Relaxed structures from a DFT study of S on N's site at the threading screw (c-type) dislocation in GaN (P63mc)

They can include metastable forms and reference structures, such as a clean host or a free molecule. Learned potentials proposed many of the starting structures, and made any amorphous part.

The defect in the dipole's cell (Ga336N335S, net moment 1 μB), relaxed in r2SCAN:
672
Lattice="17.5781 -19.2567 2.5678 20.6375 19.2567 -2.5087 0 0 10.3674" pbc="T T T"
N 15.397 13.278 -1.389
N 16.972 10.526 -1.338
N 23.313 10.567 -1.305
N 24.899 13.329 -1.291
N 20.141 10.551 -1.243
N 18.553 13.309 -1.185
N 21.726 13.324 -1.159
N 23.3 16.092 -0.988
Ga 13.748 8.691 -0.917
Ga 26.519 8.733 -0.888
N 20.127 16.079 -0.941
Ga 15.353 11.434 -0.797
Ga 15.34 5.946 -0.66
Ga 24.905 6.004 -0.683
Ga 16.941 8.696 -0.683
Ga 23.323 8.734 -0.669
Ga 24.926 11.478 -0.732
Ga 20.132 8.717 -0.599
Ga 18.539 11.455 -0.616
Ga 21.732 11.471 -0.596
Ga 16.945 14.198 -0.565
Ga 18.535 5.962 -0.512
Ga 21.723 5.981 -0.516
Ga 20.134 14.209 -0.455
Ga 23.326 14.221 -0.507
Ga 23.303 3.248 -0.354
Ga 16.944 3.212 -0.33
Ga 20.13 3.226 -0.283
N 4.253 3.242 -0.249
Ga 18.535 16.949 -0.229
Ga 21.715 16.963 -0.219
Ga 12.195 0.46 0.018
Ga 15.377 0.466 -0.011
Ga 18.554 0.47 -0.001
Ga 21.715 0.484 0.004
N 32.807 3.202 0.032
N 7.497 3.23 0.057
N 9.264 0.388 0.232
Ga 2.639 2.289 0.235
Ga 23.37 -2.266 0.372
Ga 5.831 2.286 0.354
Ga 34.466 2.262 0.401
N 28.223 -3.226 0.482
Ga 13.822 -2.285 0.479
N 9.052 5.95 0.5
N 31.226 5.959 0.484
Ga 26.549 -2.244 0.601
Ga 31.248 2.209 0.681
N 29.565 3.186 0.677
N 10.618 8.702 0.694
N 29.656 8.73 0.738
Ga 24.97 -5.026 0.777
N 8.948 -3.147 0.775
N 10.739 3.213 0.805
N 7.431 -5.925 0.919
Ga 12.242 -5.024 0.907
Ga 10.634 -2.244 0.937
Ga 9.051 2.384 0.87
Ga 7.394 5.03 0.872
Ga 32.872 5.018 0.858
N 28.059 5.966 0.931
N 12.219 5.943 0.969
N 13.79 8.695 1.038
Ga 10.65 -7.77 1.142
Ga 26.559 -7.8 1.078
Ga 8.984 7.776 1.148
N 26.483 8.734 1.067
Ga 28.127 -5.052 1.187
N 31.42 -3.221 1.15
N 15.391 11.435 1.156
N 24.899 11.498 1.223
N 5.817 -3.165 1.316
N 26.427 3.228 1.323
Ga 29.708 5.021 1.321
N 15.367 5.919 1.296
N 24.88 5.978 1.272
N 16.961 8.685 1.27
N 23.305 8.73 1.285
N 18.552 11.462 1.337
Ga 29.737 -7.807 1.446
Ga 9.064 -4.985 1.363
N 13.796 3.136 1.435
Ga 10.581 5.022 1.389
N 18.544 5.934 1.443
N 21.716 5.954 1.437
N 20.133 8.709 1.354
N 21.723 11.483 1.357
N 16.979 14.218 1.389
N 23.311 14.253 1.447
Ga 7.478 -7.77 1.498
N 34.532 -3.178 1.533
Ga 29.729 -2.459 1.534
Ga 12.161 7.783 1.535
Ga 28.114 7.807 1.545
N 20.14 14.235 1.498
N 27.935 0.463 1.621
N 16.963 3.166 1.626
N 23.3 3.196 1.602
Ga 13.755 10.531 1.648
Ga 31.349 -5.087 1.69
N 7.166 -0.372 1.663
N 20.136 3.183 1.672
Ga 26.523 10.569 1.716
N 18.554 16.991 1.724
N 21.719 17.001 1.735
Ga 5.879 -5.031 1.785
N 4.173 -0.391 1.808
S 29.532 -0.15 1.83
Ga 28.05 2.388 1.825
Ga 26.504 5.094 1.814
Ga 15.344 7.779 1.838
Ga 24.921 7.827 1.846
Ga 15.375 13.246 1.848
Ga 7.4 -2.254 1.889
N 1.043 -0.412 1.859
N 32.948 -0.379 1.885
N 36.111 -0.42 1.93
N 15.406 0.394 1.944
N 24.904 0.427 1.933
Ga 13.747 5.025 1.866
Ga 16.952 10.522 1.894
Ga 23.332 10.566 1.927
Ga 24.932 13.319 1.937
N 12.247 0.288 1.974
N 18.573 0.419 1.955
N 21.741 0.429 1.961
Ga 18.541 7.79 1.995
Ga 21.732 7.81 1.998
Ga 20.14 10.546 1.988
Ga 18.548 13.282 2.046
Ga 12.226 2.218 2.051
Ga 16.943 5.04 2.094
Ga 23.322 5.07 2.077
Ga 21.737 13.302 2.072
Ga 4.256 -2.28 2.19
Ga 32.927 -2.3 2.173
N 2.628 2.352 2.191
Ga 20.135 5.054 2.158
Ga 23.329 16.056 2.24
N 15.403 -16.029 2.318
N 18.617 -16.021 2.256
N 17.011 -2.339 2.274
N 20.2 -2.328 2.255
N 23.398 -2.323 2.331
Ga 8.807 0.344 2.308
Ga 15.373 2.286 2.314
Ga 24.899 2.33 2.267
N 5.81 2.38 2.303
Ga 20.137 16.038 2.288
N 13.834 -2.363 2.431
Ga 18.551 2.3 2.392
Ga 21.729 2.313 2.387
N 34.468 2.346 2.364
N 17.005 -13.289 2.508
N 20.215 -13.284 2.512
N 18.611 -5.073 2.481
N 21.808 -5.066 2.528
N 18.61 -10.549 2.607
N 17.011 -7.814 2.629
N 20.212 -7.808 2.614
N 15.417 -5.082 2.582
N 26.626 -2.326 2.578
Ga 2.616 0.462 2.594
Ga 5.724 0.474 2.586
N 13.793 -13.292 2.663
N 23.427 -13.289 2.69
N 15.405 -10.553 2.687
N 21.817 -10.546 2.683
N 25.007 -5.053 2.732
Ga 16.994 -0.455 2.696
Ga 20.16 -0.447 2.696
Ga 23.322 -0.432 2.717
Ga 26.455 -0.426 2.746
Ga 34.562 0.444 2.705
Ga 37.688 0.454 2.677
N 31.285 2.445 2.673
Ga 17.024 -16.973 2.81
N 13.812 -7.818 2.796
N 23.413 -7.802 2.752
Ga 13.84 -0.461 2.75
N 8.966 2.27 2.827
N 7.424 5.06 2.825
N 32.862 5.109 2.813
N 25.016 -10.551 2.914
N 12.199 -10.541 2.914
N 12.231 -5.092 2.859
N 10.679 -2.423 2.896
Ga 31.652 0.629 2.883
N 26.601 -7.799 3.034
Ga 18.608 -3.204 2.973
Ga 21.791 -3.193 3.007
Ga 4.209 3.214 2.978
Ga 15.422 -14.226 3.134
Ga 18.612 -14.22 3.064
Ga 21.796 -14.22 3.148
N 10.61 -7.772 3.099
N 28.197 -5.056 3.147
Ga 15.439 -3.213 3.064
Ga 10.717 -0.537 3.106
N 9.031 7.766 3.106
Ga 17.018 -11.471 3.24
Ga 20.203 -11.466 3.24
Ga 17.025 -5.962 3.202
Ga 20.204 -5.954 3.178
Ga 24.985 -3.172 3.174
Ga 32.92 3.251 3.249
Ga 15.43 -8.72 3.343
Ga 18.613 -8.713 3.256
Ga 21.796 -8.708 3.321
Ga 23.385 -5.945 3.306
N 9.011 -4.992 3.323
Ga 7.38 3.179 3.27
N 29.639 5.038 3.28
Ga 13.829 -11.469 3.392
Ga 23.384 -11.469 3.401
N 29.784 -7.802 3.403
Ga 13.851 -5.976 3.383
Ga 12.3 -3.242 3.363
N 10.626 4.97 3.35
Ga 24.972 -8.714 3.536
N 7.434 -7.754 3.455
N 29.927 -2.481 3.484
N 12.203 7.751 3.493
N 28.068 7.799 3.502
Ga 12.238 -8.706 3.572
Ga 26.551 -5.954 3.606
N 31.418 -5.096 3.64
N 13.79 10.526 3.603
Ga 10.65 -11.469 3.686
Ga 10.655 -5.935 3.726
N 5.846 -4.98 3.743
Ga 28.178 -3.228 3.723
Ga 8.979 5.924 3.725
Ga 31.293 5.955 3.711
N 26.488 10.566 3.671
N 7.431 -2.171 3.848
N 27.974 2.271 3.776
N 13.794 4.984 3.823
N 26.459 5.052 3.768
N 15.375 7.762 3.793
N 24.893 7.809 3.8
N 16.967 10.532 3.847
N 15.381 13.297 3.799
Ga 9.064 -8.695 3.902
Ga 28.148 -8.718 3.869
Ga 29.653 3.215 3.888
N 18.551 7.779 3.948
Ga 10.571 8.696 3.921
N 20.14 10.552 3.941
N 23.313 10.565 3.88
N 24.898 13.329 3.893
Ga 29.746 -5.975 4.036
Ga 9.081 -3.166 3.98
N 12.24 2.175 3.996
Ga 10.564 3.136 3.998
N 16.963 5.011 4.048
N 23.3 5.043 4.029
N 21.723 7.797 3.951
Ga 29.702 8.723 3.965
N 18.55 13.31 3.999
N 21.725 13.324 4.026
Ga 7.48 -5.93 4.147
N 32.99 -2.276 4.122
N 4.259 -2.233 4.146
N 20.135 5.027 4.111
Ga 29.832 -0.7 4.236
N 24.869 2.287 4.217
Ga 12.152 5.929 4.197
Ga 28.108 5.976 4.16
N 20.123 16.082 4.244
N 23.297 16.092 4.196
N 15.379 2.245 4.268
N 18.553 2.264 4.345
N 21.72 2.276 4.341
Ga 13.748 8.694 4.266
Ga 26.52 8.731 4.295
Ga 31.394 -3.32 4.412
Ga 15.346 11.446 4.386
Ga 5.9 -3.176 4.541
N 2.654 0.503 4.546
N 5.854 0.536 4.518
Ga 15.341 5.947 4.523
Ga 24.915 5.994 4.503
Ga 16.939 8.699 4.5
Ga 23.326 8.731 4.515
Ga 24.926 11.477 4.452
N 16.971 -0.492 4.65
N 20.15 -0.484 4.649
N 37.69 0.493 4.63
Ga 26.5 3.261 4.553
Ga 20.133 8.717 4.585
Ga 18.537 11.456 4.568
Ga 21.731 11.47 4.588
Ga 16.94 14.201 4.619
N 13.774 -0.511 4.706
N 23.307 -0.478 4.67
N 26.407 -0.465 4.697
N 31.375 0.417 4.745
N 34.523 0.483 4.659
Ga 13.739 3.198 4.658
Ga 18.536 5.963 4.672
Ga 21.726 5.98 4.668
Ga 20.132 14.21 4.729
Ga 23.325 14.221 4.677
N 17.02 -16.916 4.767
Ga 34.536 -3.242 4.756
Ga 23.315 3.248 4.831
N 18.596 -3.228 4.928
Ga 7.509 -0.405 4.902
Ga 28.02 0.521 4.88
N 4.254 3.242 4.934
Ga 16.947 3.212 4.854
Ga 20.135 3.226 4.901
N 18.611 -14.172 5.018
N 15.39 -3.234 5.02
N 21.801 -3.223 4.963
Ga 4.266 -0.45 5.042
Ga 18.527 16.952 4.955
Ga 21.712 16.963 4.965
N 15.414 -14.175 5.089
N 21.805 -14.165 5.101
N 20.211 -5.964 5.132
N 25.013 -3.217 5.136
Ga 1.072 -0.463 5.09
Ga 32.963 -0.534 5.144
N 10.464 -0.407 5.086
N 17.01 -11.439 5.194
N 20.211 -11.436 5.193
N 18.611 -8.702 5.209
N 17.005 -5.967 5.155
Ga 36.115 -0.479 5.165
Ga 12.196 0.461 5.202
Ga 15.379 0.466 5.173
Ga 18.559 0.47 5.183
Ga 21.727 0.484 5.19
Ga 24.868 0.522 5.161
N 7.498 3.23 5.241
N 32.837 3.235 5.208
N 13.81 -11.431 5.347
N 15.407 -8.701 5.296
N 21.816 -8.704 5.275
N 13.796 -5.963 5.339
N 23.418 -5.963 5.262
N 12.166 -3.207 5.326
N 23.412 -11.448 5.355
N 9.264 0.388 5.417
Ga 2.641 2.289 5.419
Ga 15.44 -16.052 5.545
Ga 18.614 -16.047 5.484
N 12.2 -8.7 5.528
N 25.015 -8.718 5.492
Ga 17.003 -2.285 5.503
Ga 20.189 -2.279 5.483
Ga 5.832 2.286 5.537
N 10.609 -11.458 5.643
N 26.618 -5.958 5.563
Ga 23.375 -2.264 5.556
Ga 34.476 2.268 5.589
Ga 17.021 -13.298 5.737
Ga 20.2 -13.294 5.741
N 10.591 -5.935 5.686
Ga 18.609 -5.035 5.711
N 28.25 -3.172 5.673
Ga 13.823 -2.284 5.663
N 9.052 5.949 5.684
N 31.233 5.967 5.671
Ga 18.611 -10.542 5.837
N 28.197 -8.729 5.825
Ga 20.204 -7.787 5.844
Ga 15.425 -5.039 5.812
Ga 21.794 -5.03 5.757
Ga 26.556 -2.251 5.789
N 29.584 3.215 5.838
Ga 13.848 -13.284 5.89
Ga 23.379 -13.302 5.917
Ga 15.43 -10.54 5.917
Ga 21.795 -10.542 5.912
N 9.02 -8.697 5.859
Ga 17.02 -7.789 5.86
Ga 31.279 2.298 5.886
N 10.618 8.701 5.877
N 29.656 8.732 5.922
Ga 13.833 -7.79 6.026
Ga 23.389 -7.787 5.981
N 29.79 -5.958 5.991
Ga 24.975 -5.02 5.962
N 8.948 -3.146 5.959
N 10.739 3.213 5.989
Ga 24.978 -10.555 6.142
Ga 12.24 -10.541 6.141
N 7.431 -5.925 6.103
Ga 12.243 -5.023 6.091
Ga 10.634 -2.244 6.12
Ga 9.052 2.383 6.054
Ga 7.395 5.03 6.055
Ga 32.884 5.035 6.052
N 28.063 5.968 6.115
N 12.22 5.943 6.153
N 13.791 8.694 6.221
Ga 10.65 -7.769 6.326
Ga 26.565 -7.788 6.261
N 31.374 -3.169 6.349
Ga 8.984 7.776 6.332
N 26.484 8.733 6.25
N 15.39 11.437 6.338
Ga 28.148 -5.008 6.368
N 24.899 11.497 6.407
Ga 9.064 -4.984 6.546
N 5.816 -3.164 6.5
N 26.485 3.18 6.507
Ga 29.709 5.03 6.507
N 15.368 5.919 6.48
N 24.895 5.961 6.456
N 16.962 8.685 6.453
N 20.135 8.706 6.538
N 23.309 8.724 6.468
N 18.553 11.462 6.521
N 21.725 11.48 6.541
Ga 29.737 -7.796 6.63
N 13.797 3.136 6.619
Ga 10.581 5.022 6.572
N 18.546 5.933 6.626
N 21.723 5.949 6.622
N 16.98 14.22 6.572
N 23.311 14.252 6.631
Ga 7.478 -7.769 6.682
N 34.528 -3.177 6.713
Ga 29.733 -2.203 6.742
Ga 12.162 7.783 6.719
Ga 28.113 7.807 6.73
N 20.141 14.235 6.682
N 7.165 -0.372 6.847
N 16.966 3.165 6.81
N 23.322 3.186 6.787
Ga 13.756 10.53 6.83
Ga 31.326 -5.046 6.871
N 28.243 0.367 6.882
N 20.145 3.18 6.856
Ga 26.523 10.568 6.899
N 18.554 16.989 6.908
N 21.719 17.001 6.919
Ga 5.879 -5.031 6.969
N 1.034 -0.411 7.044
N 4.17 -0.391 6.992
Ga 28.124 2.31 7.007
Ga 13.748 5.025 7.05
Ga 26.522 5.063 6.99
Ga 15.345 7.779 7.022
Ga 24.927 7.816 7.028
Ga 15.374 13.249 7.025
Ga 7.399 -2.253 7.073
N 32.912 -0.394 7.089
N 36.085 -0.415 7.12
N 15.409 0.394 7.128
N 18.58 0.418 7.138
N 21.761 0.425 7.145
N 24.955 0.414 7.117
Ga 16.952 10.522 7.076
Ga 23.334 10.562 7.109
Ga 24.932 13.318 7.121
N 29.532 -0.273 7.212
N 12.249 0.288 7.157
Ga 12.227 2.218 7.235
Ga 18.542 7.789 7.179
Ga 21.735 7.806 7.182
Ga 20.141 10.545 7.172
Ga 18.548 13.282 7.229
Ga 16.945 5.04 7.278
Ga 20.139 5.051 7.341
Ga 23.33 5.063 7.26
Ga 21.738 13.301 7.255
N 18.62 -16.02 7.44
Ga 4.254 -2.28 7.374
N 20.203 -2.328 7.438
Ga 32.917 -2.311 7.36
Ga 24.929 2.317 7.449
N 2.625 2.351 7.375
Ga 23.328 16.056 7.424
N 15.411 -16.026 7.502
N 17.013 -2.338 7.457
N 23.407 -2.326 7.515
Ga 8.807 0.343 7.492
Ga 15.375 2.286 7.498
N 34.452 2.34 7.548
N 5.808 2.38 7.486
Ga 20.137 16.038 7.471
N 13.835 -2.363 7.614
Ga 18.555 2.299 7.575
Ga 21.74 2.31 7.57
N 17.008 -13.287 7.692
N 20.217 -13.283 7.696
N 18.612 -5.072 7.664
N 21.809 -5.065 7.712
N 13.801 -13.282 7.847
N 18.611 -10.548 7.791
N 17.012 -7.812 7.813
N 20.213 -7.807 7.798
N 15.417 -5.081 7.765
N 26.638 -2.361 7.764
Ga 2.611 0.462 7.777
Ga 5.722 0.474 7.769
N 23.428 -13.289 7.874
N 15.408 -10.549 7.871
N 21.817 -10.546 7.866
N 23.412 -7.803 7.935
N 25.005 -5.056 7.918
Ga 13.842 -0.461 7.934
Ga 16.998 -0.455 7.879
Ga 20.17 -0.447 7.878
Ga 23.351 -0.435 7.901
Ga 26.54 -0.45 7.888
Ga 34.508 0.442 7.896
Ga 31.391 0.545 7.864
Ga 37.672 0.453 7.86
N 31.237 2.431 7.855
Ga 17.029 -16.972 7.996
N 13.813 -7.816 7.979
N 12.232 -5.092 8.043
N 8.965 2.27 8.01
N 7.423 5.059 8.008
N 32.852 5.08 8.007
N 25.016 -10.553 8.098
N 12.201 -10.537 8.098
N 10.679 -2.422 8.08
Ga 18.613 -14.219 8.248
N 26.6 -7.804 8.217
Ga 15.44 -3.212 8.247
Ga 18.61 -3.203 8.157
Ga 21.795 -3.192 8.19
Ga 4.207 3.213 8.161
Ga 15.426 -14.223 8.319
Ga 21.797 -14.22 8.332
N 10.61 -7.771 8.283
N 28.201 -5.071 8.327
Ga 10.717 -0.536 8.289
N 9.03 7.764 8.289
Ga 17.019 -11.469 8.424
Ga 20.204 -11.465 8.424
Ga 18.614 -8.712 8.44
Ga 17.026 -5.961 8.385
Ga 20.205 -5.953 8.362
Ga 24.989 -3.174 8.365
Ga 32.884 3.203 8.44
Ga 15.432 -8.718 8.527
Ga 21.795 -8.709 8.504
Ga 23.385 -5.947 8.489
N 9.011 -4.992 8.507
Ga 12.301 -3.242 8.546
Ga 7.379 3.178 8.454
N 10.626 4.969 8.534
N 29.628 5.036 8.471
Ga 13.833 -11.463 8.578
Ga 23.384 -11.469 8.585
N 7.434 -7.754 8.639
N 29.785 -7.804 8.586
Ga 13.852 -5.975 8.567
Ga 24.972 -8.716 8.718
N 29.915 -2.457 8.701
N 12.203 7.749 8.677
N 28.066 7.801 8.686
Ga 12.239 -8.704 8.756
Ga 26.551 -5.959 8.782
N 31.413 -5.091 8.82
N 13.792 10.521 8.787
Ga 10.651 -11.463 8.871
Ga 10.655 -5.934 8.91
N 5.846 -4.98 8.927
Ga 28.186 -3.246 8.883
N 26.446 5.066 8.944
Ga 8.978 5.922 8.908
Ga 31.289 5.947 8.893
N 26.488 10.568 8.854
N 7.431 -2.171 9.031
N 27.926 2.305 8.961
N 13.793 4.984 9.007
N 15.376 7.76 8.977
N 24.89 7.814 8.981
Ga 9.064 -8.694 9.086
Ga 28.148 -8.719 9.051
Ga 29.63 3.215 9.084
N 18.552 7.777 9.131
N 21.722 7.797 9.134
Ga 10.57 8.692 9.105
Ga 29.702 8.722 9.149
Ga 29.748 -5.978 9.219
Ga 9.081 -3.166 9.164
N 12.239 2.175 9.18
Ga 10.563 3.135 9.181
N 16.962 5.01 9.232
N 23.296 5.043 9.213
Ga 7.479 -5.93 9.33
N 32.995 -2.28 9.305
N 4.259 -2.233 9.329
Ga 29.706 -0.652 9.298
N 20.133 5.027 9.294
Ga 28.1 5.98 9.343
N 24.852 2.283 9.401
Ga 12.151 5.927 9.381
N 15.377 2.245 9.451
N 18.549 2.263 9.529
N 21.712 2.275 9.522
Ga 31.397 -3.31 9.576
Ga 5.9 -3.176 9.725
N 2.652 0.502 9.729
N 5.853 0.536 9.701
Ga 26.461 3.29 9.735
N 16.968 -0.493 9.833
N 20.142 -0.486 9.831
N 26.346 -0.501 9.84
N 31.323 0.389 9.806
N 34.509 0.479 9.846
N 37.684 0.492 9.813
Ga 13.738 3.197 9.842
Ga 34.534 -3.239 9.943
N 13.772 -0.511 9.889
N 23.285 -0.484 9.851
N 17.014 -16.917 9.952
Ga 27.91 0.572 9.973
N 18.594 -3.229 10.111
N 21.797 -3.226 10.147
Ga 7.509 -0.405 10.085
N 18.608 -14.174 10.202
N 15.389 -3.235 10.203
Ga 4.265 -0.45 10.226
N 15.409 -14.18 10.273
N 21.804 -14.167 10.285
N 17.004 -5.968 10.339
N 20.209 -5.966 10.316
N 25.008 -3.225 10.325
Ga 1.068 -0.462 10.271
Ga 32.906 -0.508 10.268
Ga 36.103 -0.479 10.34
N 10.464 -0.407 10.27
Ga 24.845 0.513 10.337
N 17.008 -11.442 10.378
N 20.21 -11.438 10.377
N 18.609 -8.704 10.393
N 23.414 -5.967 10.446
N 23.41 -11.451 10.539
N 13.806 -11.441 10.532
N 15.405 -8.705 10.481
N 21.813 -8.706 10.458
N 13.795 -5.964 10.523
N 12.165 -3.208 10.509
Ga 15.426 -16.058 10.728
Ga 18.609 -16.049 10.668
N 12.199 -8.702 10.712
N 25.011 -8.724 10.675
N 26.605 -5.977 10.742
Ga 17.002 -2.286 10.687
Ga 20.186 -2.28 10.666
N 10.607 -11.463 10.828
Ga 17.017 -13.301 10.921
Ga 20.198 -13.295 10.925
N 10.591 -5.936 10.869
Ga 18.607 -5.036 10.895
Ga 21.792 -5.032 10.941
Ga 18.609 -10.544 11.021
N 9.02 -8.698 11.042
N 28.195 -8.734 11.009
Ga 17.018 -7.791 11.044
Ga 20.203 -7.789 11.028
Ga 15.424 -5.04 10.996
Ga 13.838 -13.298 11.074
Ga 23.378 -13.304 11.101
Ga 15.426 -10.545 11.101
Ga 21.793 -10.544 11.096
Ga 13.832 -7.792 11.21
Ga 23.386 -7.79 11.165
N 29.791 -5.969 11.178
Ga 24.976 -10.56 11.326
Ga 12.239 -10.544 11.325
